Relaxed structures: Im-3m Na(110) on Pnma NiGe(101)

9 cells of Na(110) on 4 of NiGe(101), with [1-13] along [010]; the film is strained by +0.3% and −3.7% in the plane and +1.0% along its normal. The learned potential PET-MAD placed the film on the substrate, for up to three pairs of terminations. DFT then relaxed up to 6 Å on each side of the interface, with the rest of the substrate held and the rest of the film rigid, and the same atoms of each slab alone.

The interface (Ge48Na36Ni48), relaxed in r2SCAN+rVV10:
132
Lattice="6.8514 0 0 0 15.7003 0 0 0 35.84" pbc="T T F"
Ge 0.855 4.12 7.01
Ge 4.281 4.12 7.01
Ge 0.855 11.97 7.01
Ge 4.281 11.97 7.01
Ge 0.859 0.811 7.599
Ge 4.284 0.811 7.599
Ge 0.859 8.661 7.599
Ge 4.284 8.661 7.599
Ni 2.571 2.486 7.755
Ni 5.997 2.486 7.755
Ni 2.571 10.336 7.755
Ni 5.997 10.336 7.755
Ni 0.857 6.335 7.926
Ni 4.282 6.335 7.926
Ni 0.857 14.186 7.926
Ni 4.282 14.186 7.926
Ni 2.57 0.154 9.211
Ni 5.995 0.154 9.211
Ni 2.57 8.004 9.211
Ni 5.995 8.004 9.211
Ni 0.855 3.998 9.349
Ni 4.281 3.998 9.349
Ge 2.568 5.662 9.35
Ge 5.994 5.662 9.35
Ni 0.855 11.848 9.349
Ni 4.281 11.848 9.349
Ge 2.568 13.512 9.35
Ge 5.994 13.512 9.35
Ge 2.568 2.457 10.049
Ge 5.994 2.457 10.049
Ge 2.568 10.307 10.049
Ge 5.994 10.307 10.049
Ge 0.857 0.367 10.864
Ge 4.283 0.367 10.864
Ge 0.857 8.217 10.864
Ge 4.283 8.217 10.864
Ge 0.859 5.027 11.558
Ge 4.284 5.027 11.558
Ni 2.573 6.677 11.634
Ni 5.998 6.677 11.634
Ge 0.859 12.877 11.558
Ge 4.284 12.877 11.558
Ni 2.573 14.527 11.634
Ni 5.998 14.527 11.634
Ni 0.856 2.706 11.697
Ni 4.282 2.706 11.697
Ni 0.856 10.556 11.697
Ni 4.282 10.556 11.697
Ni 2.582 4.397 13.136
Ni 5.987 4.396 13.144
Ni 2.579 12.245 13.135
Ni 5.986 12.252 13.13
Ni 0.852 0.433 13.188
Ni 4.287 0.434 13.172
Ni 0.862 8.279 13.167
Ni 4.284 8.283 13.182
Ge 2.56 2.079 13.293
Ge 6.005 2.08 13.294
Ge 2.582 9.927 13.279
Ge 5.984 9.932 13.28
Ge 2.591 6.745 13.991
Ge 5.992 6.745 13.973
Ge 2.574 14.6 13.962
Ge 5.994 14.6 13.991
Ge 0.853 12.52 14.733
Ge 0.863 4.685 14.752
Ge 4.28 4.677 14.8
Ge 4.284 12.539 14.787
Ge 4.278 1.469 15.417
Ge 0.842 9.326 15.377
Ni 2.551 3.109 15.486
Ni 6.015 3.12 15.498
Ge 4.282 9.295 15.546
Ni 2.582 10.973 15.476
Ni 5.972 10.97 15.474
Ge 0.845 1.433 15.604
Ni 0.85 6.965 15.594
Ni 4.319 6.969 15.644
Ni 0.896 14.814 15.612
Ni 4.249 14.814 15.622
Ni 2.675 0.795 16.93
Ni 2.452 8.743 16.866
Ni 6.098 8.665 16.875
Ni 5.857 0.928 16.979
Ni 1.03 4.683 17.035
Ni 0.716 12.533 17.004
Ni 4.156 4.688 17.097
Ni 4.416 12.529 17.088
Ge 6.067 6.335 17.32
Ge 2.54 14.121 17.31
Ge 6.011 14.329 17.292
Ge 2.564 6.496 17.375
Ge 6.065 10.866 17.85
Ge 2.439 11.006 17.835
Ge 2.609 3.002 17.851
Ge 6.058 3.252 17.854
Na 4.222 8.819 19.05
Na 0.837 0.857 19.222
Na 0.833 8.547 19.296
Na 4.186 15.368 19.338
Na 4.571 5.735 19.798
Na 0.67 12.876 19.796
Na 1.141 4.748 19.866
Na 4.138 12.069 19.988
Na 4.442 2.615 20.157
Na 1.558 10.342 22.611
Na 4.494 8.507 22.714
Na 5.976 15.453 22.659
Na 0.638 6.838 22.786
Na 2.315 13.82 22.831
Na 2.803 1.528 22.889
Na 6.673 3.309 22.886
Na 3.599 5.021 23.003
Na 5.394 11.972 23.061
Na 1.048 0.676 25.812
Na 4.854 2.421 25.812
Na 1.809 4.165 25.812
Na 5.615 5.91 25.812
Na 2.57 7.654 25.812
Na 6.377 9.398 25.812
Na 3.331 11.143 25.812
Na 0.286 12.887 25.812
Na 4.093 14.632 25.812
Na 2.951 1.552 28.797
Na 6.757 3.297 28.797
Na 3.712 5.041 28.797
Na 0.667 6.786 28.797
Na 4.473 8.53 28.797
Na 1.428 10.275 28.797
Na 5.235 12.019 28.797
Na 2.19 13.764 28.797
Na 5.996 15.508 28.797

The strained slab of Im-3m Na(110) alone (Na36), relaxed in r2SCAN+rVV10:
36
Lattice="6.8514 0 0 0 15.7003 0 0 0 22.4" pbc="T T F"
Na 1.038 0.672 6.771
Na 4.854 2.431 6.778
Na 1.796 4.16 6.766
Na 5.607 5.922 6.78
Na 2.558 7.65 6.776
Na 6.372 9.407 6.771
Na 3.324 11.144 6.773
Na 0.278 12.888 6.773
Na 4.092 14.638 6.774
Na 2.941 1.541 9.69
Na 6.752 3.302 9.694
Na 3.699 5.032 9.689
Na 0.661 6.784 9.697
Na 4.463 8.53 9.689
Na 1.417 10.274 9.695
Na 5.232 12.009 9.694
Na 2.189 13.753 9.691
Na 5.995 15.509 9.698
Na 1.044 0.676 12.648
Na 4.85 2.421 12.648
Na 1.805 4.165 12.648
Na 5.611 5.91 12.648
Na 2.566 7.654 12.648
Na 6.373 9.399 12.648
Na 3.328 11.143 12.648
Na 0.282 12.888 12.648
Na 4.089 14.632 12.648
Na 2.947 1.552 15.634
Na 6.753 3.297 15.634
Na 3.708 5.042 15.634
Na 0.663 6.786 15.634
Na 4.47 8.53 15.634
Na 1.425 10.275 15.634
Na 5.231 12.019 15.634
Na 2.186 13.764 15.634
Na 5.992 15.508 15.634

The interface (Ge48Na36Ni48), relaxed in r2SCAN+rVV10:
132
Lattice="6.8514 0 0 0 15.7003 0 0 0 34.56" pbc="T T F"
Ge 2.567 1.438 6.551
Ge 5.993 1.438 6.551
Ge 2.567 9.288 6.551
Ge 5.993 9.288 6.551
Ni 2.571 3.746 6.686
Ni 5.996 3.746 6.686
Ni 0.852 7.663 6.736
Ni 4.278 7.663 6.736
Ni 2.571 11.597 6.686
Ni 5.996 11.597 6.686
Ni 0.852 15.513 6.736
Ni 4.278 15.513 6.736
Ge 2.567 6.05 7.181
Ge 5.992 6.05 7.181
Ge 2.567 13.9 7.181
Ge 5.992 13.9 7.181
Ge 0.859 3.99 8.172
Ge 4.285 3.99 8.172
Ge 0.859 11.84 8.172
Ge 4.285 11.84 8.172
Ge 0.858 0.804 8.817
Ge 4.284 0.804 8.817
Ge 0.858 8.654 8.817
Ge 4.284 8.654 8.817
Ni 2.571 2.419 8.966
Ni 5.997 2.419 8.966
Ni 0.855 6.31 8.983
Ni 4.28 6.31 8.983
Ni 2.571 10.269 8.966
Ni 5.997 10.269 8.966
Ni 0.855 14.16 8.983
Ni 4.28 14.16 8.983
Ni 2.568 0.187 10.435
Ni 5.994 0.187 10.435
Ni 2.568 8.037 10.435
Ni 5.994 8.037 10.435
Ni 0.856 4.065 10.496
Ni 4.282 4.065 10.496
Ge 2.568 5.719 10.547
Ge 5.994 5.719 10.547
Ni 0.856 11.915 10.496
Ni 4.282 11.915 10.496
Ge 2.568 13.57 10.547
Ge 5.994 13.57 10.547
Ge 2.568 2.523 11.26
Ge 5.994 2.523 11.26
Ge 2.568 10.373 11.26
Ge 5.994 10.373 11.26
Ge 4.284 8.277 12.045
Ge 0.86 0.433 12.059
Ge 4.278 0.436 12.057
Ge 0.853 8.282 12.052
Ge 4.276 12.954 12.75
Ge 0.852 5.092 12.77
Ge 4.285 5.094 12.769
Ni 2.567 6.741 12.822
Ni 5.996 6.742 12.838
Ge 0.86 12.946 12.775
Ni 5.997 14.595 12.814
Ni 0.846 2.775 12.889
Ni 4.291 2.779 12.889
Ni 0.848 10.632 12.879
Ni 4.289 10.634 12.874
Ni 2.566 14.601 12.864
Ni 0.846 8.381 14.344
Ni 4.292 8.396 14.327
Ni 0.868 0.546 14.355
Ni 4.274 0.518 14.355
Ni 2.569 4.498 14.368
Ni 5.995 4.486 14.372
Ge 2.575 9.986 14.411
Ni 5.96 12.338 14.351
Ni 2.598 12.352 14.36
Ge 2.575 2.157 14.453
Ge 5.991 2.152 14.509
Ge 5.991 10.002 14.471
Ge 2.566 6.834 15.139
Ge 6 14.671 15.123
Ge 5.991 6.826 15.175
Ge 2.573 14.682 15.227
Ge 0.851 12.697 16.113
Ge 0.848 4.706 16.165
Ge 4.287 4.846 16.201
Ge 4.269 12.503 16.202
Ni 2.366 10.952 16.476
Ni 2.691 3.126 16.557
Ni 5.907 3.135 16.631
Ni 0.878 7.012 16.646
Ni 4.25 7.17 16.614
Ni 6.152 10.97 16.569
Ge 0.907 1.567 16.746
Ni 4.36 14.84 16.678
Ni 0.788 14.973 16.665
Ge 4.289 1.413 16.756
Ge 0.85 9.244 16.839
Ge 4.231 9.463 16.753
Na 5.864 6.223 18.643
Na 6.051 13.196 18.631
Na 2.632 15.546 18.847
Na 2.534 7.708 18.91
Na 6.137 0.655 18.974
Na 1.044 3.793 19.001
Na 2.614 11.888 19.002
Na 4.216 3.372 19.102
Na 5.913 9.561 19.214
Na 2.172 1.914 22.002
Na 3.056 5.403 21.958
Na 0.014 7.097 22.017
Na 4.551 12.367 22.025
Na 1.369 14.104 21.973
Na 6.043 3.614 22.108
Na 3.815 8.908 22.107
Na 0.79 10.631 22.089
Na 5.134 0.139 22.151
Na 0.333 1.016 25.045
Na 4.139 2.76 25.045
Na 1.094 4.505 25.045
Na 4.901 6.249 25.045
Na 1.856 7.994 25.045
Na 5.662 9.738 25.045
Na 2.617 11.483 25.045
Na 6.423 13.227 25.045
Na 3.378 14.972 25.045
Na 5.282 0.148 28.031
Na 2.236 1.892 28.031
Na 6.043 3.637 28.031
Na 2.998 5.381 28.031
Na 6.804 7.126 28.031
Na 3.759 8.87 28.031
Na 0.714 10.615 28.031
Na 4.52 12.359 28.031
Na 1.475 14.104 28.031
